Relaxed structures from a DFT study of gaseous MoBr5; name: molybdenum pentabromide

They can include metastable forms and fragments. An ion may have rearranged or come apart. Learned potentials proposed many of the starting structures.

The neutral form of MoBr5 (5 Br and 1 Mo atoms, doublet), relaxed in ωB97X-D3(BJ):
6
pbc="F F F"
Mo -0.019 -0.081 -0.018
Br 0.236 1.105 -2.092
Br 2.381 0.038 0.11
Br -2.127 1.068 0.14
Br -0.52 -2.275 -0.514
Br 0.048 0.144 2.374

The cation of MoBr5 (5 Br and 1 Mo atoms, charge +1, singlet), relaxed in ωB97X-D3(BJ):
6
pbc="F F F"
Mo -0.007 -0.021 0.036
Br 1.953 -0.993 -0.853
Br -0.403 -1.178 1.952
Br -1.154 -1.169 -1.681
Br -1.759 1.558 -0.081
Br 1.371 1.804 0.627

The anion of MoBr5 (5 Br and 1 Mo atoms, charge -1, triplet), relaxed in ωB97X-D3(BJ):
6
pbc="F F F"
Mo 0 -0.001 0
Br 1.883 -0.545 -1.391
Br -0.407 -1.243 2.016
Br -1.425 -1.626 -1.291
Br -1.476 1.79 -0.624
Br 1.425 1.625 1.289
